Cubic Fe2AgS4 from first principles

This crystal was built from Co2AgS4 (Fd-3m; itself a constructed crystal) by replacing Co by Fe.

Method
The geometry is from r2SCAN (VASP, 450 eV cutoff) under symmetry constraints. Single-point runs followed with the hybrid HSE12s (VASP).

Computing times, on virtual CPUs of a shared Intel Xeon server
Method | k-points | One run
r2SCAN (VASP) | 6×6×6 | not given
TM (VASP) | 6×6×6 | not given
HSE12s (VASP) | 3×3×3 | not given
PBEsol+DMFT (w2dynamics) | 6×6×6 | 8.5 min on 8 CPUs
One run is the wall time to compute the 14-atom cell from scratch, at fixed geometry with those k-points, plus any analysis of its bands, orbitals and charges, which differs between methods. DMFT's k-points and times are for primitive cells, which can have fewer atoms, and one run covers its bands and all the iterations of its loop.

r2SCAN tends to overstate a metal's moments. The formation energy's elemental references include the S8 molecule. HSE12s is a refit of the screened hybrid HSE06, with more exact exchange of half the range. The density of states is a broadened average over interpolated bands, and can be 20% or more from the value at the Fermi level itself. Bulk Fe2AgS4 was computed with parallel spins. At its relaxed geometry under PBEsol, one antiparallel start ends about 20 meV per magnetic atom lower, so the moment, gap and stability given are not the ground state's. That test may not hold for r2SCAN, which finds much larger moments.

Structure
The crystal is cubic (Fd-3m). Its primitive cell in fractional coordinates:
a, b, c = 6.966, 6.966, 6.966 Å; α, β, γ = 60°, 60°, 60°
S 0.8914 0.8914 0.8914
S 0.3586 0.3586 0.3586
S 0.9241 0.3586 0.3586
S 0.3259 0.8914 0.8914
S 0.8914 0.8914 0.3259
S 0.3586 0.3586 0.9241
S 0.3586 0.9241 0.3586
S 0.8914 0.3259 0.8914
Fe 0.125 0.125 0.125
Fe 0.625 0.125 0.125
Fe 0.125 0.125 0.625
Fe 0.125 0.625 0.125
Ag 0.75 0.75 0.75
Ag 0.5 0.5 0.5

Stability
At 0 K, the machine-learned potential SevenNet-0 finds no imaginary vibration at the zone centre.

Properties
Property | r2SCAN | HSE12s
Formation energy (eV/atom) | −0.319 | n/a
Spin moment per atom (μB) | 0.43 | 0.71
Volume per atom (Å³) | 17.07 | n/a
Density of states within 0.4 eV of E_F (states/eV per atom) | 0.52 | n/a

It has no band gap in r2SCAN, and the states at the Fermi level are mainly Fe d. PBEsol+SOC in the program VASP disagrees on the density of states within 0.4 eV of E_F, giving 0.98 states/eV per atom. PBEsol in the program VASP disagrees on the density of states within 0.4 eV of E_F, giving 0.98 states/eV per atom. The hybrid HSE06 in the program VASP has no result, as it failed a test of convergence. Dynamical mean-field theory (PBEsol+DMFT in w2dynamics; U = 6.6 eV and J = 0.82 eV on Fe d; a static U of 3 eV on S p) describes the paramagnet at 600 K. Such results depend on U and J, and some true Mott insulators stay metals. The paramagnet is a metal whose quasiparticles are damped, so its mass enhancement is rough. It has a mass enhancement of 2.4 and unscreened d moments of up to 1.2 μB.